Relaxed structures: amorphous Al40.5Y36Si16.5Ti7 oxide

A learned potential made each cell by melting and quenching, and set its density. DFT then relaxed only the atoms.

A cell of the glass (Al13O50Si5Ti2Y11), relaxed in r2SCAN:
81
Lattice="10.1302 0 0 0 10.1302 0 0 0 10.1302" pbc="T T T"
Y 6.995 6.387 0.014
O 9.641 0.365 0.098
O 5.448 9.911 0.279
O 9.872 3.167 0.39
O 8.142 8.217 0.475
O 1.899 4.882 0.624
Si 1.975 6.511 0.587
Al 4.452 8.417 0.814
O 2.875 9.324 0.818
O 0.617 7.217 0.946
Ti 1.497 3.158 1.239
Si 4.783 3.556 1.315
O 8.34 5.928 1.585
O 3.209 6.869 1.583
Si 9.836 0.536 1.685
O 5.929 2.408 1.733
Al 9.22 7.488 1.728
Al 5.653 0.62 1.786
O 1.233 1.119 1.9
O 3.356 3.136 1.922
Y 8.385 3.793 1.903
O 5.367 4.971 1.901
O 5.404 7.824 2.284
O 9.711 9.213 2.413
Al 2.543 10.097 2.385
O 8.774 1.498 2.469
Al 4.51 6.321 2.622
O 4.155 0.528 2.735
O 0.392 3.841 2.778
O 6.599 0.009 3.213
O 9.319 7.188 3.604
O 1.887 9.185 3.72
Al 8.074 0.683 3.869
O 7.96 4.648 4.019
Al 0.217 8.656 4.188
O 4.538 6.446 4.395
Y 4.968 1.596 4.509
Al 0.742 4.204 4.453
O 2.389 4.782 4.497
Si 8.676 6.007 4.539
Y 5.887 8.262 4.52
O 9.146 9.847 4.862
O 2.858 1.389 5.048
O 7.395 1.678 5.135
O 5.143 3.728 5.154
O 0.553 2.716 5.387
O 9.891 5.412 5.443
O 7.521 6.774 5.448
Ti 3.82 4.981 5.498
O 4.919 9.851 5.628
O 0.875 8.079 5.778
Y 2.634 9.43 5.857
Y 7.267 3.614 5.975
Si 1.917 2.197 6.081
Y 9.198 0.831 6.812
O 2.806 3.354 6.75
O 1.404 0.97 7.082
O 3.529 5.932 7.096
Al 6.892 6.642 7.129
O 5.563 7.754 7.079
Y 0.267 6.882 7.537
O 8.695 2.815 7.565
O 6.37 4.987 7.557
O 5.902 2.167 7.754
O 3.387 9.09 7.979
Y 5.615 10.127 8.039
Al 3.999 7.358 8.141
O 7.755 9.905 8.092
O 8.219 6.915 8.222
O 0.377 4.82 8.349
O 0.155 8.954 8.359
Al 6.16 3.591 8.723
Y 2.555 4.348 8.654
Al 9.25 3.742 8.958
O 2.365 6.777 9.131
Y 1.759 0.15 9.277
Al 8.799 9.153 9.297
O 4.982 7.327 9.635
O 2.076 2.368 9.716
O 7.575 4.1 9.732
O 4.754 3.806 9.803

A cell of the glass (Al13O50Si5Ti2Y11), relaxed in r2SCAN:
81
Lattice="10.1302 0 0 0 10.1302 0 0 0 10.1302" pbc="T T T"
Al 7.421 9.004 0.26
O 5.797 2.394 0.42
O 4.408 7.397 0.387
O 7.384 7.319 0.928
O 0.12 1.234 0.979
O 4.731 10.033 1.16
Y 9.681 3.495 1.357
O 9.954 7.763 1.43
O 7.701 0.03 1.514
O 3.69 4.648 1.519
Si 4.324 8.508 1.587
Y 5.71 5.672 1.714
Y 2.193 0.887 1.766
O 1.678 3.199 1.9
Si 8.621 6.942 1.949
O 8.688 5.351 2.046
O 2.784 8.751 2.078
Al 9.192 0.606 2.213
Y 6.005 1.543 2.565
Si 3.097 3.615 2.637
O 3.797 2.137 2.681
O 5.243 7.738 2.719
O 8.557 2.103 2.985
O 5.893 4.005 3.047
O 8.156 7.521 3.417
O 0.256 10.05 3.367
Y 1.395 8.174 3.605
O 0.726 6.183 3.772
O 6.189 9.894 3.879
O 2.841 4.221 4.101
Al 6.533 8.131 4.068
Al 8.553 2.542 4.73
Al 6.282 3.931 4.724
O 6.571 2.152 4.835
Al 1.921 5.477 4.8
O 6.096 6.535 4.9
O 8.026 4.234 4.992
O 2.701 9.82 5.017
O 0.246 2.522 5.137
Y 8.961 6.254 5.184
Al 6.73 0.367 5.461
O 3.071 6.609 5.539
Y 0.45 0.226 5.613
O 3.838 1.948 5.712
O 7.417 8.738 5.684
O 0.444 8.161 5.799
O 8.419 1.087 5.987
O 4.914 4.361 5.992
Al 4.753 6.222 5.953
Si 3.72 0.356 6.082
O 0.795 5.254 6.189
O 5.269 0.017 6.502
Al 0.768 3.509 6.477
Si 3.953 3.186 6.729
O 2.401 3.433 7.182
O 8.266 6.017 7.357
Y 1.701 7.172 7.444
O 2.996 0.157 7.549
O 9.431 3.421 7.469
O 5.116 6.97 7.513
Al 8.792 1.762 7.641
Y 7.159 7.939 7.626
O 0.265 0.979 7.784
O 4.679 2.898 8.164
O 7.214 1.926 8.353
Ti 9.263 4.968 8.599
Al 1.652 0.428 8.716
O 2.955 5.788 8.658
O 0.153 6.564 8.884
Y 4.894 0.701 9.106
Al 4.512 6.413 9.069
O 8.697 8.792 9.185
O 1.422 8.873 9.16
O 6.176 9.161 9.177
Ti 6.392 3.39 9.255
O 0.558 4.151 9.649
O 5.555 5.095 9.627
Y 2.662 3.859 9.706
O 8.063 4.17 9.747
O 2.655 1.429 9.792
Al 0.017 8.053 9.805

A cell of the glass (Al12O50Si5Ti2Y12), relaxed in r2SCAN:
81
Lattice="10.167 0 0 0 10.167 0 0 0 10.167" pbc="T T T"
O 7.889 4.888 0.032
Al 2.634 5.154 0.136
Y 8.389 7.223 0.052
O 2.687 0.788 0.207
O 4.399 5.463 0.52
O 4.077 8.629 0.458
Si 3.956 1.833 0.606
O 0.014 8.471 0.64
O 9.867 3.512 0.775
Al 4.822 7.123 1.045
O 6.546 7.252 1.309
O 9.798 0.708 1.42
O 3.206 3.026 1.398
O 4.944 0.955 1.556
Ti 8.344 4.27 1.662
O 1.857 5.183 1.743
Y 7.2 0.433 1.8
Y 1.109 2.398 1.865
Si 10.008 9.322 1.991
O 7.514 2.631 2.122
O 9.134 6.042 2.176
O 4.223 7.169 2.724
O 8.6 8.923 2.703
Y 3.816 9.414 2.683
Al 0.512 5.509 2.84
O 6.896 4.89 2.92
O 1.161 9.349 2.934
Y 3.574 5.133 3.238
Y 7.192 7.131 3.303
O 5.98 9.292 3.292
O 0.109 3.81 3.388
Al 6.791 3.206 3.712
O 2.641 1.014 3.814
O 4.972 3.18 3.98
O 1.37 6.316 4.094
O 7.129 1.489 4.448
Al 1.163 10.093 4.583
O 2.399 3.477 4.732
Ti 3.754 2.144 4.827
Al 6.364 10.136 4.79
Al 0.629 3.134 4.946
O 0.233 1.4 5.026
O 7.839 3.87 5.09
O 3.663 5.915 5.304
O 2.533 8.938 5.286
O 4.704 0.33 5.356
Al 1.455 7.461 5.378
O 0.128 8.697 5.357
O 6.278 5.944 5.604
O 8.693 6.467 5.743
O 7.314 8.998 5.721
Si 7.709 5.202 6.037
Al 8.832 8.21 6.171
Si 4.846 6.311 6.309
Al 3.864 9.302 6.346
Y 8.235 2.094 6.469
O 0.35 3.819 6.523
O 3.789 2.475 6.701
O 4.835 7.899 6.675
Y 2.519 4.473 6.909
O 1.632 6.766 6.995
O 6.439 1.169 7.415
O 7.707 4.456 7.491
O 4.563 5.323 7.556
Al 4.791 1.566 7.838
O 8.812 8.761 7.837
O 4.001 10.051 8.006
Y 6.61 9.043 8.1
O 9.33 1.915 8.324
Si 1.29 7.21 8.559
O 1.524 8.888 8.635
Y 9.798 4.084 8.775
O 6.634 6.992 8.784
O 10.071 6.431 8.906
O 1.912 4.162 9.018
Y 5.992 4.974 9.136
Y 9.704 0.024 9.268
O 4.729 2.363 9.419
O 2.463 6.727 9.525
Al 3.03 9.438 9.465
O 7.613 9.673 10.001

A cell of the glass (Al13O50Si5Ti2Y11), relaxed in r2SCAN:
81
Lattice="10.1302 0 0 0 10.1302 0 0 0 10.1302" pbc="T T T"
Al 9.395 2.702 0.165
O 1 2.848 0.229
O 8.147 6.19 0.28
Al 2.468 1.733 0.351
O 3.86 0.378 0.489
O 8.024 3.507 0.911
Al 1.215 7.046 0.883
Al 8.569 7.774 0.875
O 0.074 8.445 0.854
O 5.433 3.84 1.165
O 9.238 1.224 1.375
O 2.64 7.769 1.553
Y 4.633 8.672 1.654
Y 6.86 1.867 1.887
O 2.942 2.411 1.917
Y 7.186 5.242 2.071
Al 4.222 3.461 2.365
O 0.539 6.337 2.399
O 5.287 6.615 2.526
O 7.869 7.546 2.458
O 6.684 9.838 2.498
O 1.539 0.386 2.717
Al 10.022 0.87 2.909
Al 3.172 1.124 3.185
O 5.016 2.198 3.333
Si 7.763 8.934 3.295
O 3.592 4.724 3.423
O 9.258 9.51 3.426
Y 1.627 8.416 3.469
O 3.79 9.608 3.519
O 7.604 2.82 3.622
O 8.548 5.276 3.835
Si 10.097 5.812 3.824
Si 4.491 6.062 3.828
O 0.557 4.343 4.284
O 10.058 1.832 4.431
Al 9.064 3.421 4.481
O 3.471 7.121 4.52
O 2.743 1.838 4.738
O 5.638 5.369 4.81
O 7.27 8.652 4.847
O 0.309 7.011 4.854
Y 6.013 2.677 5.319
Y 2.484 4.057 5.373
Al 1.274 1.173 5.482
O 1.64 9.538 5.563
O 5.687 0.45 5.657
Y 3.873 9.151 5.791
Si 7.066 9.843 6.031
O 8.23 3.534 6.059
O 8.179 0.83 6.339
Y 6.739 6.494 6.361
O 4.249 3.238 6.692
O 1.557 2.296 6.89
O 1.644 5.339 6.854
Y 0.824 7.33 7.044
O 4.808 7.271 6.984
O 6.971 8.775 7.245
Al 3.23 2.001 7.485
Ti 8.299 2.385 7.543
O 3.693 0.343 7.635
O 8.738 6.797 7.698
O 6.632 2.451 7.988
O 2.655 8.089 8.068
O 6.704 5.276 8.152
O 9.909 9.111 8.152
Al 8.288 8.441 8.288
Si 3.996 7.148 8.398
O 9.254 3.912 8.683
Y 1.544 4.355 8.785
Al 8.34 5.426 8.836
O 3.771 5.629 8.901
O 9.114 1.407 9.013
Y 5.197 3.933 8.975
O 3.267 2.705 9.128
Al 3.312 9.586 9.142
O 0.903 6.228 9.533
O 4.567 8.204 9.524
O 1.641 0.266 9.621
Ti 9.987 10.023 9.749
O 7.976 8.971 9.899

A cell of the glass (Al12O49Si5Ti3Y10), relaxed in r2SCAN:
79
Lattice="10.0306 0 0 0 10.0306 0 0 0 10.0306" pbc="T T T"
O 6.395 5.721 0.011
Al 8.777 8.062 0.137
O 1.27 5.748 0.218
Y 5.574 3.428 0.604
O 7.709 9.328 0.625
O 6.169 1.28 1.015
O 3.213 0.307 1.327
O 0.245 3.498 1.26
O 2.97 7.149 1.316
Al 1.015 7.164 1.347
Si 8.861 2.681 1.391
O 7.696 3.818 1.353
O 9.053 7.019 1.603
Y 2.585 4.688 1.954
Y 7.211 5.783 2.125
O 3.863 2.768 2.241
O 5.085 4.989 2.35
Si 3.292 1.328 2.614
Y 6.952 9.869 2.601
O 8.548 1.797 2.741
O 1.036 8.376 2.719
Y 3.416 8.305 3.048
O 1.139 5.925 3.059
O 5.779 7.889 3.265
O 1.872 1.493 3.414
O 4.331 0.411 3.546
Ti 9.626 7.566 3.629
O 8.513 8.941 3.912
O 6.673 3.348 3.981
Ti 5.035 4.14 3.972
O 7.963 6.304 4.186
O 3.042 4.526 4.273
Al 8.053 2.244 4.474
Al 1.758 5.982 4.771
Al 6.385 7.024 4.763
O 6.797 0.886 4.947
Si 1.197 1.113 4.88
O 2.987 7.309 4.971
O 9.605 1.209 5.067
O 5.504 5.486 5.079
Al 4.993 0.864 5.16
O 1.768 9.696 5.244
O 4.485 2.549 5.326
O 0.219 7.084 5.292
Al 2.754 3.655 5.848
O 1.725 2.19 6.005
O 8.352 3.226 6.013
O 1.298 4.814 6.041
O 6.576 8.12 6.113
Al 2.783 8.629 6.143
Y 8.279 9.485 6.124
O 4.353 9.604 6.286
Y 9.127 5.337 6.43
Y 6.13 3.558 6.793
O 3.793 4.005 7.268
O 7.019 5.406 7.371
Y 10.012 2.251 7.603
Al 5.509 8.915 7.574
O 2.196 8.057 7.704
O 9.772 9.986 7.66
O 6.851 -0.001 7.909
O 5.375 7.243 8.257
O 9.366 4.34 8.351
Al 1.031 9.174 8.525
Si 6.757 6.395 8.623
O 6.542 2.586 8.715
O 8.107 7.303 8.731
Al 3.192 3.421 8.781
O 1.506 3.214 8.859
O 2.005 0.48 8.998
O 4.417 9.378 9.13
Y 3.413 6.795 9.265
Ti 7.143 0.968 9.539
O 4.002 2.025 9.461
Si 3.448 0.517 9.687
Al 0.423 4.339 9.691
O 3.723 4.643 9.934
O 0.483 8.29 9.945
O 8.798 1.774 10.019

A cell of the glass (Al12O50Si5Ti2Y12), relaxed in r2SCAN:
81
Lattice="10.167 0 0 0 10.167 0 0 0 10.167" pbc="T T T"
O 4.514 9.006 0.356
O 7.951 2.951 0.492
O 1.363 9.01 0.488
O 6.96 9.377 0.809
Al 3.367 2.28 0.889
O 2.585 3.866 0.997
O 8.427 6.899 1.14
Ti 8.137 4.931 1.157
Y 0.505 6.788 1.299
Y 6.77 1.506 1.539
O 4.893 2.596 1.719
O 9.777 4.739 1.95
O 6.641 4.905 2.048
Y 4.329 5.013 2.007
Al 4.872 8.933 2.101
O 2.515 1.517 2.191
Al 7.646 8.164 2.162
O 5.972 7.681 2.639
Y 1.323 9.913 2.558
O 2.211 6.303 2.728
Y 1.193 3.48 2.839
O 3.291 8.633 2.779
O 10.086 1.491 2.978
O 8.079 9.793 2.967
O 5.425 0.131 3.162
O 0.126 8.125 3.194
O 7.494 2.344 3.669
O 3.238 3.845 3.842
Si 2.971 7.337 3.752
Y 4.011 1.819 3.918
O 7.99 7.223 3.902
Ti 8.654 0.99 3.988
O 4.31 6.421 4.059
Al 6.189 6.822 4.29
Si 9.539 7.368 4.435
O 2.055 0.547 4.599
O 0.099 5.966 4.722
Al 5.868 9.841 4.885
O 0.729 3.239 5.06
O 2.53 8.04 5.145
O 6.233 5.302 5.179
O 5.839 8.178 5.495
O 4.416 0.328 5.622
O 7.188 0.519 5.633
Al 1.072 1.609 5.622
O 9.587 1.075 5.721
Y 7.12 3.484 5.662
O 5.024 2.872 5.835
Y 3.928 4.828 5.812
O 9.542 8.308 5.778
Al 0.406 4.756 5.918
Al 2.827 9.642 5.988
O 8.947 4.739 6.728
Al 8.328 0.784 6.939
O 1.844 4.826 6.887
O 2.084 1.041 6.986
Al 5.104 8.073 7.13
Si 9.74 8.357 7.396
O 4.378 6.51 7.466
O 3.689 9.103 7.54
Y 4.399 1.642 7.735
O 7.894 2.311 7.691
O 1.109 8.514 7.849
Si 8.357 5.583 8.017
O 8.917 7.093 8.002
O 9.096 9.772 7.971
O 6.769 5.337 8.147
O 4.18 3.892 8.223
O 6.186 8.53 8.426
Al 5.077 5.372 8.663
Y 1.154 0.407 8.966
Y 1.926 4.109 8.995
O 0.257 2.424 9.055
Al 8.77 2.979 9.106
Y 2.919 7.669 9.248
O 8.966 4.791 9.313
O 5.805 0.866 9.363
O 2.967 1.668 9.481
O 1.542 6.123 9.708
Si 5.908 9.448 9.71
O 4.446 5.995 10.164
